Relaxed structures from a DFT study of an adlayer of AlF on Al-terminated γ-TiAl(110)

They can include metastable forms and reference structures, such as a clean host or a free molecule. Learned potentials proposed many of the starting structures, and made any amorphous part.

A slab (Al57F9Ti36), relaxed in rev-vdW-DF2 with the first 48 atoms held:
102
Lattice="12.1905 0 0 -4.0635 11.2331 0 0 0 27.5" pbc="T T F"
Al 0 1.404 6
Al 4.064 1.404 6
Al 8.127 1.404 6
Al 0 4.212 6
Al 4.064 4.212 6
Al 8.127 4.212 6
Al 0 7.021 6
Al 4.064 7.021 6
Al 8.127 7.021 6
Al 0 9.829 6
Al 4.064 9.829 6
Al 8.127 9.829 6
Ti 2.032 0 7.404
Ti 6.095 0 7.404
Ti 10.159 0 7.404
Ti 2.032 2.808 7.404
Ti 6.095 2.808 7.404
Ti 10.159 2.808 7.404
Ti -2.032 5.617 7.404
Ti 2.032 5.617 7.404
Ti 6.095 5.617 7.404
Ti -2.032 8.425 7.404
Ti 2.032 8.425 7.404
Ti 6.095 8.425 7.404
Al 0 1.404 8.808
Al 4.064 1.404 8.808
Al 8.127 1.404 8.808
Al 0 4.212 8.808
Al 4.064 4.212 8.808
Al 8.127 4.212 8.808
Al 0 7.021 8.808
Al 4.064 7.021 8.808
Al 8.127 7.021 8.808
Al 0 9.829 8.808
Al 4.064 9.829 8.808
Al 8.127 9.829 8.808
Ti 2.032 0 10.212
Ti 6.095 0 10.212
Ti 10.159 0 10.212
Ti 2.032 2.808 10.212
Ti 6.095 2.808 10.212
Ti 10.159 2.808 10.212
Ti -2.032 5.617 10.212
Ti 2.032 5.617 10.212
Ti 6.095 5.617 10.212
Ti -2.032 8.425 10.212
Ti 2.032 8.425 10.212
Ti 6.095 8.425 10.212
Al 0 1.409 11.587
Al 4.07 1.383 11.607
Al 8.125 1.411 11.603
Al 0.001 4.224 11.592
Al 4.064 4.21 11.592
Al 8.128 4.214 11.614
Al -0.006 7.024 11.624
Al 4.062 7.015 11.598
Al 8.128 7.01 11.587
Al 0.007 9.84 11.624
Al 4.06 9.832 11.619
Al 8.124 9.832 11.607
Ti 10.163 0.009 12.988
Ti 2.036 2.799 12.984
Ti 6.072 2.799 13.031
Ti 10.189 2.825 13.021
Ti 2.028 5.624 13.036
Ti 6.091 5.613 13.03
Ti -2.048 8.442 13.014
Ti 2.035 8.419 13.043
Ti 6.101 8.417 12.979
Ti -2.034 5.633 13.099
Ti -2.06 11.231 13.057
Ti 2.065 11.218 13.132
Al 8.117 7.051 14.242
Al -0.003 1.406 14.257
Al 4.049 1.381 14.287
Al 8.164 1.394 14.272
Al 0.033 4.227 14.266
Al 4.033 4.208 14.265
Al 8.129 4.226 14.299
Al 4.087 7.042 14.271
Al -0.036 7.059 14.325
Al 0.001 9.805 14.3
Al 4.124 9.821 14.377
Al 8.07 9.823 14.373
Al 2.044 5.741 15.596
Al -2.065 11.223 15.619
Al 6.12 2.784 15.654
Al 10.164 2.812 15.655
Al 6.082 5.65 15.665
Al -2.08 5.783 15.776
Al 6.102 8.6 15.84
Al 2.046 11.04 15.811
Al 6.115 11.103 15.786
F 6.128 1.442 16.845
F 6.03 4.215 16.847
F 10.289 4.185 16.82
F 10.198 1.444 16.868
F 6.127 7.006 16.882
F 9.65 6.778 17.048
F 1.956 10.014 17.129
F 2.035 0.126 17.279
F 2.081 5.635 17.259

A slab (Al57F9Ti36), relaxed in rev-vdW-DF2 with the first 48 atoms held:
102
Lattice="12.1905 0 0 -4.0635 11.2331 0 0 0 27.5" pbc="T T F"
Al 0 1.404 6
Al 4.064 1.404 6
Al 8.127 1.404 6
Al 0 4.212 6
Al 4.064 4.212 6
Al 8.127 4.212 6
Al 0 7.021 6
Al 4.064 7.021 6
Al 8.127 7.021 6
Al 0 9.829 6
Al 4.064 9.829 6
Al 8.127 9.829 6
Ti 2.032 0 7.404
Ti 6.095 0 7.404
Ti 10.159 0 7.404
Ti 2.032 2.808 7.404
Ti 6.095 2.808 7.404
Ti 10.159 2.808 7.404
Ti -2.032 5.617 7.404
Ti 2.032 5.617 7.404
Ti 6.095 5.617 7.404
Ti -2.032 8.425 7.404
Ti 2.032 8.425 7.404
Ti 6.095 8.425 7.404
Al 0 1.404 8.808
Al 4.064 1.404 8.808
Al 8.127 1.404 8.808
Al 0 4.212 8.808
Al 4.064 4.212 8.808
Al 8.127 4.212 8.808
Al 0 7.021 8.808
Al 4.064 7.021 8.808
Al 8.127 7.021 8.808
Al 0 9.829 8.808
Al 4.064 9.829 8.808
Al 8.127 9.829 8.808
Ti 2.032 0 10.212
Ti 6.095 0 10.212
Ti 10.159 0 10.212
Ti 2.032 2.808 10.212
Ti 6.095 2.808 10.212
Ti 10.159 2.808 10.212
Ti -2.032 5.617 10.212
Ti 2.032 5.617 10.212
Ti 6.095 5.617 10.212
Ti -2.032 8.425 10.212
Ti 2.032 8.425 10.212
Ti 6.095 8.425 10.212
Al 0 1.406 11.592
Al 4.063 1.392 11.592
Al 8.126 1.403 11.614
Al -0.006 4.234 11.607
Al 4.063 4.207 11.587
Al 8.129 4.205 11.604
Al -0.007 7.01 11.624
Al 4.067 7.017 11.607
Al 8.13 7.017 11.619
Al 0.006 9.826 11.624
Al 4.063 9.839 11.587
Al 8.129 9.834 11.597
Ti 10.163 0.003 13.029
Ti 2.028 2.817 12.983
Ti 6.064 2.791 13.022
Ti 10.183 2.817 13.031
Ti 6.091 5.607 12.988
Ti -2.035 8.43 13.043
Ti 2.048 8.407 13.014
Ti 6.089 8.432 12.978
Ti -2.027 11.225 13.036
Ti 2.059 5.618 13.057
Ti 10.126 5.632 13.133
Ti 2.034 11.216 13.098
Al 4.075 9.798 14.241
Al 0.032 1.407 14.266
Al 4.03 1.388 14.267
Al 8.126 1.391 14.298
Al 0.015 4.235 14.286
Al 4.066 4.21 14.257
Al 8.09 4.223 14.275
Al -0.001 7.044 14.3
Al 0.039 9.79 14.323
Al 8.102 9.807 14.269
Al 4.12 7.026 14.373
Al 8.066 7.03 14.377
Al 2.064 5.628 15.619
Al -2.044 11.093 15.595
Al 6.09 2.806 15.656
Al 10.134 2.834 15.654
Al 6.11 11.201 15.664
Al 6.074 5.748 15.786
Al -2.046 5.811 15.812
Al 6.088 8.251 15.84
Al 2.08 11.069 15.775
F 5.966 1.431 16.821
F 10.222 1.402 16.846
F 10.135 4.175 16.846
F 6.05 4.174 16.869
F 6.063 9.846 16.881
F 2.552 10.072 17.042
F -1.965 6.837 17.131
F 2.028 5.492 17.279
F -2.08 11.19 17.258

A slab (Al60F12Ti36), relaxed in rev-vdW-DF2 with the first 48 atoms held:
108
Lattice="12.1905 0 0 -4.0635 11.2331 0 0 0 27.5" pbc="T T F"
Al 0 1.404 6
Al 4.064 1.404 6
Al 8.127 1.404 6
Al 0 4.212 6
Al 4.064 4.212 6
Al 8.127 4.212 6
Al 0 7.021 6
Al 4.064 7.021 6
Al 8.127 7.021 6
Al 0 9.829 6
Al 4.064 9.829 6
Al 8.127 9.829 6
Ti 2.032 0 7.404
Ti 6.095 0 7.404
Ti 10.159 0 7.404
Ti 2.032 2.808 7.404
Ti 6.095 2.808 7.404
Ti 10.159 2.808 7.404
Ti -2.032 5.617 7.404
Ti 2.032 5.617 7.404
Ti 6.095 5.617 7.404
Ti -2.032 8.425 7.404
Ti 2.032 8.425 7.404
Ti 6.095 8.425 7.404
Al 0 1.404 8.808
Al 4.064 1.404 8.808
Al 8.127 1.404 8.808
Al 0 4.212 8.808
Al 4.064 4.212 8.808
Al 8.127 4.212 8.808
Al 0 7.021 8.808
Al 4.064 7.021 8.808
Al 8.127 7.021 8.808
Al 0 9.829 8.808
Al 4.064 9.829 8.808
Al 8.127 9.829 8.808
Ti 2.032 0 10.212
Ti 6.095 0 10.212
Ti 10.159 0 10.212
Ti 2.032 2.808 10.212
Ti 6.095 2.808 10.212
Ti 10.159 2.808 10.212
Ti -2.032 5.617 10.212
Ti 2.032 5.617 10.212
Ti 6.095 5.617 10.212
Ti -2.032 8.425 10.212
Ti 2.032 8.425 10.212
Ti 6.095 8.425 10.212
Al -0.004 1.386 11.59
Al 4.071 1.415 11.576
Al 8.124 1.413 11.576
Al -0.005 4.215 11.619
Al 4.054 4.228 11.608
Al 8.142 4.234 11.613
Al -0.003 7.01 11.618
Al 4.055 7.002 11.606
Al 8.138 7.022 11.632
Al 0.006 9.834 11.591
Al 4.063 9.824 11.591
Al 8.121 9.827 11.601
Ti 2.074 -0.001 13.017
Ti 6.107 0.026 12.965
Ti 2.049 2.784 12.984
Ti 6.101 2.836 13.002
Ti 10.138 2.784 12.988
Ti 2.053 8.433 12.958
Ti 6.051 8.417 13.046
Ti -2.01 8.452 13.022
Ti 6.041 11.219 13.028
Ti 6.095 5.625 13.058
Ti -1.965 5.626 13.229
Ti 1.967 5.608 13.205
Al -0.002 1.359 14.256
Al 4.1 1.407 14.254
Al 8.092 1.397 14.26
Al 0.004 4.06 14.291
Al 4.046 4.223 14.286
Al 8.145 4.215 14.292
Al 4.009 7.015 14.283
Al 8.144 7.02 14.323
Al 0.038 7.18 14.287
Al 8.118 9.833 14.275
Al 0.079 9.877 14.335
Al 3.991 9.832 14.366
Al 2.056 2.86 15.631
Al 10.139 2.879 15.638
Al -2.022 11.231 15.648
Al 10.143 0.016 15.664
Al 6.095 2.767 15.655
Al 6.092 5.613 15.677
Al -2.051 8.384 15.659
Al 6.091 8.431 15.68
Al 2.046 8.536 15.763
Al 2.038 11.074 15.798
Al -1.502 5.628 16.023
Al 1.602 5.654 15.988
F 2.07 1.415 16.845
F 6.095 1.444 16.91
F 10.123 1.433 16.857
F 2.183 4.15 16.947
F 6.093 4.21 16.883
F 6.023 7.014 16.908
F -2.038 9.832 16.866
F 6.114 9.844 16.904
F 10.061 4.162 16.982
F 0.048 5.632 17.042
F -2.103 7.102 16.993
F 2.235 7.064 16.97

A slab (Al60F12Ti36), relaxed in rev-vdW-DF2 with the first 48 atoms held:
108
Lattice="12.1905 0 0 -4.0635 11.2331 0 0 0 27.5" pbc="T T F"
Al 0 1.404 6
Al 4.064 1.404 6
Al 8.127 1.404 6
Al 0 4.212 6
Al 4.064 4.212 6
Al 8.127 4.212 6
Al 0 7.021 6
Al 4.064 7.021 6
Al 8.127 7.021 6
Al 0 9.829 6
Al 4.064 9.829 6
Al 8.127 9.829 6
Ti 2.032 0 7.404
Ti 6.095 0 7.404
Ti 10.159 0 7.404
Ti 2.032 2.808 7.404
Ti 6.095 2.808 7.404
Ti 10.159 2.808 7.404
Ti -2.032 5.617 7.404
Ti 2.032 5.617 7.404
Ti 6.095 5.617 7.404
Ti -2.032 8.425 7.404
Ti 2.032 8.425 7.404
Ti 6.095 8.425 7.404
Al 0 1.404 8.808
Al 4.064 1.404 8.808
Al 8.127 1.404 8.808
Al 0 4.212 8.808
Al 4.064 4.212 8.808
Al 8.127 4.212 8.808
Al 0 7.021 8.808
Al 4.064 7.021 8.808
Al 8.127 7.021 8.808
Al 0 9.829 8.808
Al 4.064 9.829 8.808
Al 8.127 9.829 8.808
Ti 2.032 0 10.212
Ti 6.095 0 10.212
Ti 10.159 0 10.212
Ti 2.032 2.808 10.212
Ti 6.095 2.808 10.212
Ti 10.159 2.808 10.212
Ti -2.032 5.617 10.212
Ti 2.032 5.617 10.212
Ti 6.095 5.617 10.212
Ti -2.032 8.425 10.212
Ti 2.032 8.425 10.212
Ti 6.095 8.425 10.212
Al -0.001 1.379 11.61
Al 4.06 1.403 11.616
Al 8.136 1.401 11.614
Al -0.002 4.22 11.573
Al 4.058 4.207 11.609
Al 8.135 4.231 11.594
Al 0.005 7.021 11.579
Al 4.049 6.999 11.592
Al 8.133 7.019 11.609
Al 4.067 9.83 11.602
Al 8.125 9.822 11.621
Al -0.002 9.864 11.629
Ti 10.137 2.812 12.944
Ti 2.043 8.443 12.949
Ti 6.137 0.035 13.024
Ti 2.016 2.796 12.985
Ti 6.139 2.818 13.031
Ti 6.088 5.605 13.026
Ti -1.997 8.443 12.998
Ti 6.036 8.382 13.016
Ti -1.973 5.639 13.129
Ti 1.977 5.603 13.136
Ti 6.094 11.191 13.089
Ti -2.073 11.232 13.247
Al -0.034 4.115 14.184
Al 0.039 7.148 14.209
Al 4.089 1.401 14.282
Al -0.085 1.472 14.3
Al 4.048 4.218 14.282
Al 8.192 4.212 14.261
Al 3.995 7.004 14.26
Al 8.144 6.986 14.27
Al 8.072 9.727 14.282
Al 8.217 1.371 14.404
Al 4.017 9.818 14.361
Al 0.068 9.883 14.384
Al 2.059 2.741 15.606
Al 6.092 5.619 15.639
Al -2.027 8.448 15.617
Al 6.14 2.747 15.665
Al 6.048 8.507 15.658
Al 10.123 2.605 15.782
Al 2.055 8.553 15.764
Al 2.075 11.069 15.837
Al -1.651 5.577 15.878
Al 1.639 5.62 15.887
Al 10.553 0.136 16.116
Al -2.554 11.21 16.052
F -0.005 5.588 16.811
F 6.039 7.025 16.839
F 6.033 1.434 16.931
F 2.145 1.46 16.95
F 2.119 4.113 16.858
F 6.151 4.214 16.853
F 9.983 4.18 16.896
F 2.177 7.031 16.919
F -2.13 7.076 16.863
F -1.917 9.726 16.953
F 5.971 9.753 16.985
F 8.129 11.16 17.104

A slab (Al60F12Ti36), relaxed in rev-vdW-DF2 with the first 48 atoms held:
108
Lattice="12.1905 0 0 -4.0635 11.2331 0 0 0 27.5" pbc="T T F"
Al 0 1.404 6
Al 4.064 1.404 6
Al 8.127 1.404 6
Al 0 4.212 6
Al 4.064 4.212 6
Al 8.127 4.212 6
Al 0 7.021 6
Al 4.064 7.021 6
Al 8.127 7.021 6
Al 0 9.829 6
Al 4.064 9.829 6
Al 8.127 9.829 6
Ti 2.032 0 7.404
Ti 6.095 0 7.404
Ti 10.159 0 7.404
Ti 2.032 2.808 7.404
Ti 6.095 2.808 7.404
Ti 10.159 2.808 7.404
Ti -2.032 5.617 7.404
Ti 2.032 5.617 7.404
Ti 6.095 5.617 7.404
Ti -2.032 8.425 7.404
Ti 2.032 8.425 7.404
Ti 6.095 8.425 7.404
Al 0 1.404 8.808
Al 4.064 1.404 8.808
Al 8.127 1.404 8.808
Al 0 4.212 8.808
Al 4.064 4.212 8.808
Al 8.127 4.212 8.808
Al 0 7.021 8.808
Al 4.064 7.021 8.808
Al 8.127 7.021 8.808
Al 0 9.829 8.808
Al 4.064 9.829 8.808
Al 8.127 9.829 8.808
Ti 2.032 0 10.212
Ti 6.095 0 10.212
Ti 10.159 0 10.212
Ti 2.032 2.808 10.212
Ti 6.095 2.808 10.212
Ti 10.159 2.808 10.212
Ti -2.032 5.617 10.212
Ti 2.032 5.617 10.212
Ti 6.095 5.617 10.212
Ti -2.032 8.425 10.212
Ti 2.032 8.425 10.212
Ti 6.095 8.425 10.212
Al 0.002 1.391 11.589
Al 4.057 1.401 11.598
Al 8.133 1.388 11.6
Al 0.004 4.211 11.574
Al 4.063 4.225 11.592
Al 8.123 4.204 11.568
Al -0.005 7.032 11.616
Al 4.071 7.031 11.621
Al 8.121 7.034 11.606
Al -0.011 9.84 11.639
Al 8.123 9.833 11.602
Al 4.082 9.815 11.665
Ti -2.023 5.6 12.942
Ti 2.045 2.839 12.983
Ti 6.095 2.796 12.988
Ti 10.149 2.805 12.964
Ti 2.002 5.643 13.029
Ti 6.111 5.597 13.007
Ti 2 8.429 13.039
Ti 2.034 11.229 13.002
Ti -2.028 8.435 13.072
Ti 2.03 0.026 13.17
Ti 6.119 8.405 13.221
Ti 6.106 11.232 13.181
Al 0.004 1.529 14.21
Al 8.144 4.19 14.22
Al -0.031 4.268 14.232
Al 8.169 9.798 14.19
Al 4.078 1.392 14.271
Al 8.12 1.379 14.274
Al 4.063 4.225 14.285
Al 8.198 6.904 14.287
Al 4.048 7.042 14.292
Al -0.088 7.066 14.396
Al 4.045 9.824 14.444
Al -0.004 9.86 14.416
Al 2.06 2.844 15.614
Al 6.101 2.768 15.634
Al 10.129 2.87 15.606
Al 6.088 5.633 15.63
Al 1.989 5.713 15.665
Al -2.005 5.821 15.778
Al 1.994 8.601 15.839
Al 2.026 11.086 15.807
Al 1.679 0.003 15.903
Al 10.522 0.041 15.896
Al 6.509 8.419 15.982
Al -2.403 8.281 16.059
F -0.001 0.077 16.799
F 6.168 4.202 16.829
F 10.163 4.206 16.845
F 1.958 4.256 16.836
F 2.154 1.52 16.893
F 6.094 1.451 16.899
F 10.033 1.53 16.884
F 5.976 6.918 16.948
F 2.091 7.017 16.938
F 8.085 8.487 16.964
F -1.89 9.847 16.982
F 5.93 9.875 16.974

A slab (Al60F12Ti36), relaxed in rev-vdW-DF2 with the first 48 atoms held:
108
Lattice="12.1905 0 0 -4.0635 11.2331 0 0 0 27.5" pbc="T T F"
Al 0 1.404 6
Al 4.064 1.404 6
Al 8.127 1.404 6
Al 0 4.212 6
Al 4.064 4.212 6
Al 8.127 4.212 6
Al 0 7.021 6
Al 4.064 7.021 6
Al 8.127 7.021 6
Al 0 9.829 6
Al 4.064 9.829 6
Al 8.127 9.829 6
Ti 2.032 0 7.404
Ti 6.095 0 7.404
Ti 10.159 0 7.404
Ti 2.032 2.808 7.404
Ti 6.095 2.808 7.404
Ti 10.159 2.808 7.404
Ti -2.032 5.617 7.404
Ti 2.032 5.617 7.404
Ti 6.095 5.617 7.404
Ti -2.032 8.425 7.404
Ti 2.032 8.425 7.404
Ti 6.095 8.425 7.404
Al 0 1.404 8.808
Al 4.064 1.404 8.808
Al 8.127 1.404 8.808
Al 0 4.212 8.808
Al 4.064 4.212 8.808
Al 8.127 4.212 8.808
Al 0 7.021 8.808
Al 4.064 7.021 8.808
Al 8.127 7.021 8.808
Al 0 9.829 8.808
Al 4.064 9.829 8.808
Al 8.127 9.829 8.808
Ti 2.032 0 10.212
Ti 6.095 0 10.212
Ti 10.159 0 10.212
Ti 2.032 2.808 10.212
Ti 6.095 2.808 10.212
Ti 10.159 2.808 10.212
Ti -2.032 5.617 10.212
Ti 2.032 5.617 10.212
Ti 6.095 5.617 10.212
Ti -2.032 8.425 10.212
Ti 2.032 8.425 10.212
Ti 6.095 8.425 10.212
Al -0.01 1.388 11.611
Al 4.077 1.393 11.608
Al 8.123 1.391 11.624
Al 0.003 4.201 11.575
Al 4.056 4.224 11.601
Al 8.129 4.21 11.568
Al -0.008 7.026 11.591
Al 4.06 7.018 11.591
Al 8.139 7.024 11.591
Al 0.013 9.849 11.611
Al 4.063 9.819 11.638
Al 8.117 9.849 11.612
Ti 2.035 2.799 13.009
Ti 6.076 2.836 12.982
Ti 10.175 2.814 12.977
Ti -2.018 5.614 12.963
Ti 1.974 5.609 13.027
Ti 6.137 5.621 13.011
Ti 1.971 8.396 13.023
Ti 6.156 8.396 13.022
Ti -2.032 8.453 12.988
Ti 2.037 0.01 13.057
Ti 2.094 11.223 13.22
Ti 6.031 11.224 13.22
Al 8.157 4.251 14.214
Al 4.061 6.979 14.233
Al -0.021 1.398 14.291
Al 4.091 1.392 14.283
Al 8.126 1.564 14.303
Al -0.027 4.21 14.252
Al 4.056 4.222 14.311
Al 4.063 9.661 14.315
Al -0.006 9.829 14.287
Al 8.132 9.835 14.289
Al -0.08 7.013 14.366
Al 8.207 7.016 14.362
Al 2.035 2.811 15.649
Al 6.083 2.768 15.638
Al 10.169 2.782 15.636
Al 6.1 5.625 15.645
Al 2.018 5.639 15.665
Al 2.005 8.495 15.661
Al 6.123 8.481 15.66
Al -2.029 11.19 15.681
Al -2.033 5.743 15.779
Al -2.031 8.276 15.797
Al 6.603 0.013 16.026
Al 9.66 0.005 16.019
F 6.212 4.215 16.846
F 2.05 1.404 16.877
F 1.935 4.221 16.884
F 10.125 4.16 16.857
F 2.084 7.049 16.87
F 6.043 7.031 16.858
F -2.029 9.867 16.931
F 5.959 1.485 16.975
F 10.305 1.47 16.955
F 1.88 9.785 16.984
F 6.245 9.772 16.98
F 8.131 0.008 17.093

A slab (Al61F13Ti36), relaxed in rev-vdW-DF2 with the first 48 atoms held:
110
Lattice="12.1905 0 0 -4.0635 11.2331 0 0 0 27.5" pbc="T T F"
Al 0 1.404 6
Al 4.064 1.404 6
Al 8.127 1.404 6
Al 0 4.212 6
Al 4.064 4.212 6
Al 8.127 4.212 6
Al 0 7.021 6
Al 4.064 7.021 6
Al 8.127 7.021 6
Al 0 9.829 6
Al 4.064 9.829 6
Al 8.127 9.829 6
Ti 2.032 0 7.404
Ti 6.095 0 7.404
Ti 10.159 0 7.404
Ti 2.032 2.808 7.404
Ti 6.095 2.808 7.404
Ti 10.159 2.808 7.404
Ti -2.032 5.617 7.404
Ti 2.032 5.617 7.404
Ti 6.095 5.617 7.404
Ti -2.032 8.425 7.404
Ti 2.032 8.425 7.404
Ti 6.095 8.425 7.404
Al 0 1.404 8.808
Al 4.064 1.404 8.808
Al 8.127 1.404 8.808
Al 0 4.212 8.808
Al 4.064 4.212 8.808
Al 8.127 4.212 8.808
Al 0 7.021 8.808
Al 4.064 7.021 8.808
Al 8.127 7.021 8.808
Al 0 9.829 8.808
Al 4.064 9.829 8.808
Al 8.127 9.829 8.808
Ti 2.032 0 10.212
Ti 6.095 0 10.212
Ti 10.159 0 10.212
Ti 2.032 2.808 10.212
Ti 6.095 2.808 10.212
Ti 10.159 2.808 10.212
Ti -2.032 5.617 10.212
Ti 2.032 5.617 10.212
Ti 6.095 5.617 10.212
Ti -2.032 8.425 10.212
Ti 2.032 8.425 10.212
Ti 6.095 8.425 10.212
Al -0.01 1.427 11.593
Al 4.079 1.419 11.602
Al 8.128 1.409 11.587
Al 0.001 4.208 11.619
Al 4.071 4.208 11.63
Al 8.115 4.198 11.643
Al 0.005 6.998 11.644
Al 4.055 7.007 11.637
Al 8.124 7.02 11.58
Al -0.003 9.823 11.578
Al 4.057 9.818 11.574
Al 8.136 9.84 11.566
Ti 2.017 11.207 12.943
Ti 6.12 11.217 12.947
Ti 2.03 0.02 12.982
Ti 2.026 2.796 13.012
Ti 10.132 5.599 12.995
Ti -2.041 8.438 13.002
Ti 6.128 8.438 12.996
Ti 6.088 5.603 13.067
Ti 1.998 8.406 13.051
Ti 6.208 2.775 13.217
Ti 10.068 2.814 13.203
Ti 2.064 5.601 13.268
Al 8.152 1.214 14.228
Al -0.044 1.401 14.249
Al -0.03 9.806 14.243
Al 4.067 9.779 14.207
Al 8.148 9.827 14.223
Al 4.101 1.368 14.266
Al 4.117 4.082 14.267
Al -0.013 4.176 14.266
Al 8.141 7.085 14.259
Al -0.092 6.962 14.413
Al 4.134 7.083 14.357
Al 8.084 4.406 14.454
Al 2.005 2.716 15.622
Al 6.126 11.001 15.592
Al -2.04 11.068 15.63
Al 2.017 11.094 15.581
Al 1.982 8.233 15.66
Al 10.18 5.465 15.775
Al 6.171 8.038 15.767
Al -2.103 8.123 15.806
Al 9.801 2.647 15.968
Al 6.63 2.665 16.023
Al 5.621 5.447 16.125
Al 2.477 5.512 16.05
F 2.009 1.283 16.812
F 2.028 9.686 16.808
F 6.073 9.654 16.818
F 6.074 1.119 16.905
F 10.338 1.101 16.858
F 1.868 3.991 16.937
F 10.592 3.957 16.941
F -2.046 9.752 16.883
F 8.235 2.587 16.988
Al 8.03 6.45 16.977
F 1.887 6.985 17.012
F 5.864 3.838 17.13
F 3.98 5.474 17.1
F 8.106 6.519 18.654

A slab (Al61F13Ti36), relaxed in rev-vdW-DF2 with the first 48 atoms held:
110
Lattice="12.1905 0 0 -4.0635 11.2331 0 0 0 27.5" pbc="T T F"
Al 0 1.404 6
Al 4.064 1.404 6
Al 8.127 1.404 6
Al 0 4.212 6
Al 4.064 4.212 6
Al 8.127 4.212 6
Al 0 7.021 6
Al 4.064 7.021 6
Al 8.127 7.021 6
Al 0 9.829 6
Al 4.064 9.829 6
Al 8.127 9.829 6
Ti 2.032 0 7.404
Ti 6.095 0 7.404
Ti 10.159 0 7.404
Ti 2.032 2.808 7.404
Ti 6.095 2.808 7.404
Ti 10.159 2.808 7.404
Ti -2.032 5.617 7.404
Ti 2.032 5.617 7.404
Ti 6.095 5.617 7.404
Ti -2.032 8.425 7.404
Ti 2.032 8.425 7.404
Ti 6.095 8.425 7.404
Al 0 1.404 8.808
Al 4.064 1.404 8.808
Al 8.127 1.404 8.808
Al 0 4.212 8.808
Al 4.064 4.212 8.808
Al 8.127 4.212 8.808
Al 0 7.021 8.808
Al 4.064 7.021 8.808
Al 8.127 7.021 8.808
Al 0 9.829 8.808
Al 4.064 9.829 8.808
Al 8.127 9.829 8.808
Ti 2.032 0 10.212
Ti 6.095 0 10.212
Ti 10.159 0 10.212
Ti 2.032 2.808 10.212
Ti 6.095 2.808 10.212
Ti 10.159 2.808 10.212
Ti -2.032 5.617 10.212
Ti 2.032 5.617 10.212
Ti 6.095 5.617 10.212
Ti -2.032 8.425 10.212
Ti 2.032 8.425 10.212
Ti 6.095 8.425 10.212
Al 0 1.402 11.578
Al 4.061 1.397 11.567
Al 8.126 1.389 11.587
Al 0 4.215 11.578
Al 4.065 4.227 11.588
Al 8.129 4.219 11.567
Al 0.011 7.032 11.634
Al 4.062 7.046 11.629
Al 8.121 7.038 11.625
Al 0.006 9.812 11.625
Al 4.066 9.803 11.628
Al 8.116 9.818 11.634
Ti 2.031 0 13.025
Ti 10.169 0.015 13.025
Ti 2.039 2.797 12.984
Ti 6.095 2.808 12.954
Ti 10.152 2.819 12.984
Ti -2.031 5.616 13.024
Ti 2.022 5.601 13.025
Ti 6.113 5.63 13.008
Ti 2.014 11.219 13.008
Ti -2.032 8.425 13.074
Ti 2.019 8.419 13.342
Ti 6.108 8.43 13.341
Al -0.004 1.429 14.223
Al 4.07 1.396 14.204
Al 8.105 1.441 14.248
Al 0.004 4.188 14.223
Al 4.086 4.176 14.248
Al 8.121 4.22 14.203
Al 4.048 6.973 14.279
Al 8.156 6.981 14.347
Al -0.029 9.868 14.347
Al 4.08 9.876 14.278
Al 0.001 6.942 14.367
Al 8.126 9.907 14.367
Al 10.121 0.267 15.634
Al 2.041 2.416 15.616
Al 6.095 2.808 15.586
Al 10.15 3.201 15.617
Al 2.069 5.349 15.633
Al 6.106 5.632 15.612
Al 2.022 11.218 15.612
Al -2.04 6.199 15.829
Al -2.024 10.651 15.829
Al 2.377 8.332 16.377
Al 5.749 8.518 16.378
Al -0.69 8.412 16.494
Al 8.816 8.438 16.494
F 5.97 1.456 16.803
F 10.199 1.766 16.788
F 1.992 3.851 16.788
F 6.22 4.161 16.803
F 2.052 1.067 16.855
F 10.138 4.549 16.855
F 2.4 6.486 16.974
F 5.802 6.691 17.002
F 2.327 10.16 17.001
F 5.724 10.364 16.975
F 4.063 8.424 17.194
F 0.826 8.309 17.501
F 7.301 8.544 17.501
